Relaxed surfaces of NbIr5Sn2 (I4/mmm)

Miller indices refer to the conventional cell with roughly a = 3.9 Å, c = 18.5 Å. A slab's termination, or an adsorbate's site, needn't be the most stable one. Unless it was free, the lattice is the bulk crystal's, which may come from another functional.

A (001) slab (5 Ir, 1 Nb and 2 Sn atoms), relaxed in r2SCAN:
8
Lattice="3.9125 0 0 0 3.9125 0 0 0 22.3753" pbc="T T F"
Sn 0 0 7.417
Ir 1.956 0 9.313
Ir 0 1.956 9.313
Ir 0 0 11.188
Nb 1.956 1.956 11.188
Ir 1.956 0 13.063
Ir 0 1.956 13.063
Sn 0 0 14.958

A (001) slab with H added as an adsorbate (1 H, 20 Ir, 4 Nb and 8 Sn atoms), relaxed in r2SCAN with the first 20 atoms held:
33
Lattice="7.8251 0 0 0 7.8251 0 0 0 22.3753" pbc="T T F"
Sn 0 0 6.167
Sn 3.913 0 6.167
Sn 0 3.913 6.167
Sn 3.913 3.913 6.167
Ir 1.956 0 8.063
Ir 5.869 0 8.063
Ir 0 1.956 8.063
Ir 3.913 1.956 8.063
Ir 1.956 3.913 8.063
Ir 5.869 3.913 8.063
Ir 0 5.869 8.063
Ir 3.913 5.869 8.063
Ir 0 0 9.938
Ir 3.913 0 9.938
Nb 1.956 1.956 9.938
Nb 5.869 1.956 9.938
Ir 0 3.913 9.938
Ir 3.913 3.913 9.938
Nb 1.956 5.869 9.938
Nb 5.869 5.869 9.938
Ir 5.868 0 11.808
Ir 3.933 1.958 11.844
Ir 1.958 3.933 11.844
Ir 5.869 3.908 11.809
Ir 0 5.868 11.808
Ir 3.908 5.869 11.809
Ir 7.802 1.959 11.855
Ir 1.959 7.802 11.855
H 1.888 1.888 12.151
Sn 3.941 3.941 13.733
Sn 7.796 3.948 13.737
Sn 3.948 7.796 13.737
Sn 7.789 7.789 13.739

A (001) slab with H added as an adsorbate (1 H, 20 Ir, 4 Nb and 8 Sn atoms), relaxed in r2SCAN with the first 20 atoms held:
33
Lattice="7.8251 0 0 0 7.8251 0 0 0 22.3753" pbc="T T F"
Sn 0 0 6.167
Sn 3.913 0 6.167
Sn 0 3.913 6.167
Sn 3.913 3.913 6.167
Ir 1.956 0 8.063
Ir 5.869 0 8.063
Ir 0 1.956 8.063
Ir 3.913 1.956 8.063
Ir 1.956 3.913 8.063
Ir 5.869 3.913 8.063
Ir 0 5.869 8.063
Ir 3.913 5.869 8.063
Ir 0 0 9.938
Ir 3.913 0 9.938
Nb 1.956 1.956 9.938
Nb 5.869 1.956 9.938
Ir 0 3.913 9.938
Ir 3.913 3.913 9.938
Nb 1.956 5.869 9.938
Nb 5.869 5.869 9.938
Ir 1.956 0 11.818
Ir 5.869 0 11.815
Ir 3.92 1.964 11.816
Ir 7.818 1.964 11.816
Ir 1.956 3.914 11.849
Ir 5.869 3.913 11.764
Ir 3.92 5.861 11.816
Ir 7.818 5.861 11.816
H 1.956 3.925 13.497
Sn 0.002 0 13.708
Sn 3.91 0 13.708
Sn 4.091 3.911 13.793
Sn 7.647 3.911 13.793
